Relaxed structures: P212121 BaGeO3(001) on I4/mmm Ba2ZrO4(110)

3 cells of BaGeO3(001) on 2 of Ba2ZrO4(110), with [010] along [1-10]; the film is strained by +3.8% and −2.5% in the plane and −0.2% along its normal. The learned potential PET-MAD placed the film on the substrate, for up to three pairs of terminations. DFT then relaxed up to 6 Å on each side of the interface, with the rest of the substrate held and the rest of the film rigid, and the same atoms of each slab alone.

The interface (46 Ba, 18 Ge, 110 O and 14 Zr atoms), relaxed in r2SCAN+rVV10:
188
Lattice="5.9137 0 0 0 13.4309 0 0 0 51.2" pbc="T T F"
O 3.986 0.004 6.586
O 1.029 6.72 6.586
Zr 5.638 0.001 7.628
O 0.184 2.02 7.619
O 3.141 4.7 7.607
Zr 2.681 6.717 7.628
O 3.141 8.736 7.619
O 0.185 11.415 7.607
Ba 2.83 2.055 7.666
Ba 5.787 4.666 7.662
Ba 5.787 8.771 7.666
Ba 2.83 11.381 7.662
O 1.611 0 9.007
O 4.568 6.716 9.007
O 1.638 6.713 9.304
O 4.595 13.429 9.304
Zr 2.928 0 10.579
Ba 0.01 1.976 10.624
O 2.961 2.127 10.572
O 5.911 4.588 10.571
Ba 2.972 4.741 10.625
Zr 5.885 6.715 10.579
Ba 2.967 8.691 10.624
O 0.004 8.842 10.572
O 2.954 11.304 10.571
Ba 0.015 11.457 10.625
O 1.478 0 12.088
O 4.435 0 12.088
O 1.478 6.715 12.088
O 4.435 6.715 12.088
Zr 0 0 13.567
Ba 2.957 1.982 13.567
O 0 2.119 13.567
O 2.957 4.597 13.567
Ba 0 4.733 13.567
Zr 2.957 6.715 13.567
Ba 0 8.698 13.567
O 2.957 8.834 13.567
O 0 11.312 13.567
Ba 2.957 11.448 13.567
O 1.478 0 15.045
O 4.435 0 15.045
O 1.478 6.715 15.045
O 4.435 6.715 15.045
Zr 2.957 0 16.524
Ba 0 1.982 16.524
O 2.957 2.119 16.524
O 0 4.597 16.524
Ba 2.957 4.733 16.524
Zr 0 6.715 16.524
Ba 2.957 8.698 16.524
O 0 8.834 16.524
O 2.957 11.312 16.524
Ba 0 11.448 16.524
O 1.478 0 18.002
O 4.435 0 18.002
O 1.478 6.715 18.002
O 4.435 6.715 18.002
Zr 0 0 19.481
Ba 2.957 1.982 19.481
O 0 2.119 19.481
O 2.957 4.597 19.481
Ba 0 4.733 19.481
Zr 2.957 6.715 19.481
Ba 0 8.698 19.481
O 2.957 8.834 19.481
O 0 11.312 19.481
Ba 2.957 11.448 19.481
O 1.478 0 20.959
O 4.435 0 20.959
O 1.478 6.715 20.959
O 4.435 6.715 20.959
Ba 0.006 2.006 22.388
O 5.907 4.582 22.377
Ba 2.946 4.746 22.393
Ba 2.968 8.662 22.45
O 5.855 8.854 22.441
Ba 0.028 11.448 22.406
O 3.012 2.081 22.466
Zr 5.902 6.705 22.452
O 2.911 11.331 22.509
Zr 2.968 13.413 22.46
O 1.587 6.745 23.738
O 4.532 13.405 23.909
O 1.522 0.092 23.993
O 4.544 6.62 24.043
O 2.646 4.55 24.99
O 3.062 8.691 25.152
Ba 2.959 2.058 25.288
Ba 5.873 4.737 25.317
Ba 5.862 8.826 25.294
Zr 0 0.052 25.39
Zr 2.787 6.63 25.395
O 5.887 2.118 25.511
Ba 2.932 11.278 25.548
O 0.237 11.452 25.552
O 1.078 6.819 26.391
O 4.285 13.377 26.807
O 1.68 0.277 27.125
O 3.888 5.538 27.288
O 4.432 9.54 27.721
O 1.389 9.496 28.018
Ba 0.143 2.335 28.212
Ge 3.136 0.142 28.284
Ba 0.003 11.652 28.321
O 1.114 4.811 28.416
Ge 2.844 4.82 28.493
Ba 5.88 7.166 28.505
Ge 2.981 9.241 28.598
O 3.283 3.07 28.757
O 2.959 11.847 28.845
O 3.082 7.51 29.054
O 4.578 0.584 29.267
O 2.062 0.834 29.688
O 3.309 5.264 30.2
O 3.179 9.746 30.344
Ge 2.736 2.354 30.393
Ge 2.725 11.466 30.599
Ge 2.816 6.918 30.709
O 1.188 2.912 30.968
O 1.032 11.546 30.951
O 1.141 7.117 31.101
Ba 5.723 0.473 31.525
Ba 5.639 4.802 31.56
Ba 5.639 9.366 31.623
O 3.915 2.497 31.662
O 3.827 11.954 31.837
O 3.982 7.263 31.943
O 1.059 0.599 33.802
O 1.059 5.076 33.802
O 1.059 9.553 33.802
Ba 2.805 2.878 34.29
Ba 2.805 7.355 34.29
Ba 2.805 11.832 34.29
O 4.156 0.571 34.93
O 4.156 5.048 34.93
O 4.156 9.525 34.93
Ge 5.854 0.873 35.087
Ge 5.854 5.35 35.087
Ge 5.854 9.827 35.087
O 0.09 2.648 35.409
O 0.09 7.125 35.409
O 0.09 11.602 35.409
O 0.491 0.416 36.741
O 0.491 4.893 36.741
O 0.491 9.37 36.741
Ge 0.626 3.119 37.066
Ge 0.626 7.596 37.066
Ge 0.626 12.073 37.066
O 2.33 2.878 37.228
O 2.33 7.355 37.228
O 2.33 11.832 37.228
Ba 3.679 0.669 37.855
Ba 3.679 5.146 37.855
Ba 3.679 9.623 37.855
O 5.425 2.785 38.341
O 5.425 7.262 38.341
O 5.425 11.739 38.341
O 2.466 0.5 40.185
O 2.466 4.977 40.185
O 2.466 9.454 40.185
Ba 0.733 2.632 40.682
Ba 0.733 7.109 40.682
Ba 0.733 11.586 40.682
O 5.274 0.438 41.381
O 5.274 4.915 41.381
O 5.274 9.392 41.381
Ge 3.559 0.169 41.479
Ge 3.559 4.645 41.479
Ge 3.559 9.122 41.479
O 3.367 2.876 41.756
O 3.367 7.353 41.756
O 3.367 11.83 41.756
O 3.01 0.64 43.123
O 3.01 5.116 43.123
O 3.01 9.593 43.123
Ge 2.946 2.43 43.473
Ge 2.946 6.907 43.473
Ge 2.946 11.384 43.473
O 1.253 2.697 43.687
O 1.253 7.174 43.687
O 1.253 11.651 43.687
Ba 5.745 0.409 44.16
Ba 5.745 4.886 44.16
Ba 5.745 9.363 44.16
O 4.245 2.709 44.549
O 4.245 7.186 44.549
O 4.245 11.663 44.549

The strained slab of P212121 BaGeO3(001) alone (18 Ba, 18 Ge and 54 O atoms), relaxed in r2SCAN+rVV10:
90
Lattice="5.9137 0 0 0 13.4309 0 0 0 30.24" pbc="T T F"
O 2.235 0.458 6.636
O 2.235 4.935 6.635
O 2.236 9.413 6.634
Ba 0.723 2.637 7.049
Ba 0.724 7.114 7.049
Ba 0.723 11.591 7.049
O 5.219 0.444 7.521
O 5.219 4.922 7.521
O 5.219 9.397 7.524
Ge 3.523 0.178 7.726
Ge 3.523 4.655 7.725
Ge 3.523 9.132 7.726
O 3.451 2.866 8.078
O 3.448 7.343 8.078
O 3.45 11.819 8.078
O 3.088 0.624 9.437
O 3.088 5.1 9.437
O 3.086 9.578 9.437
Ge 2.899 2.393 9.721
Ge 2.898 6.87 9.721
Ge 2.899 11.347 9.722
O 1.185 2.665 9.816
O 1.184 7.141 9.817
O 1.185 11.62 9.817
Ba 5.724 0.379 10.517
Ba 5.724 4.856 10.517
Ba 5.724 9.333 10.516
O 4 2.72 11.011
O 4 7.197 11.01
O 4 11.673 11.011
O 1.032 0.598 12.847
O 1.032 5.075 12.847
O 1.032 9.552 12.847
Ba 2.778 2.877 13.335
Ba 2.778 7.354 13.335
Ba 2.778 11.831 13.335
O 4.13 0.57 13.976
O 4.13 5.047 13.976
O 4.13 9.524 13.976
Ge 5.827 0.871 14.132
Ge 5.827 5.348 14.132
Ge 5.827 9.825 14.132
O 0.063 2.647 14.454
O 0.063 7.124 14.454
O 0.063 11.601 14.454
O 0.464 0.414 15.786
O 0.464 4.891 15.786
O 0.464 9.368 15.786
Ge 0.6 3.118 16.111
Ge 0.6 7.595 16.111
Ge 0.6 12.072 16.111
O 2.304 2.876 16.273
O 2.304 7.353 16.273
O 2.304 11.83 16.273
Ba 3.653 0.668 16.901
Ba 3.653 5.145 16.901
Ba 3.653 9.622 16.901
O 5.399 2.784 17.386
O 5.399 7.261 17.386
O 5.399 11.738 17.386
O 2.439 0.498 19.23
O 2.439 4.975 19.23
O 2.439 9.452 19.23
Ba 0.706 2.631 19.727
Ba 0.706 7.108 19.727
Ba 0.706 11.584 19.727
O 5.247 0.437 20.426
O 5.247 4.914 20.426
O 5.247 9.39 20.426
Ge 3.532 0.167 20.525
Ge 3.532 4.644 20.525
Ge 3.532 9.121 20.525
O 3.34 2.875 20.801
O 3.34 7.352 20.801
O 3.34 11.829 20.801
O 2.983 0.638 22.168
O 2.983 5.115 22.168
O 2.983 9.592 22.168
Ge 2.919 2.429 22.518
Ge 2.919 6.906 22.518
Ge 2.919 11.383 22.518
O 1.226 2.696 22.732
O 1.226 7.173 22.732
O 1.226 11.65 22.732
Ba 5.718 0.407 23.205
Ba 5.718 4.884 23.205
Ba 5.718 9.361 23.205
O 4.218 2.708 23.594
O 4.218 7.185 23.594
O 4.218 11.662 23.594
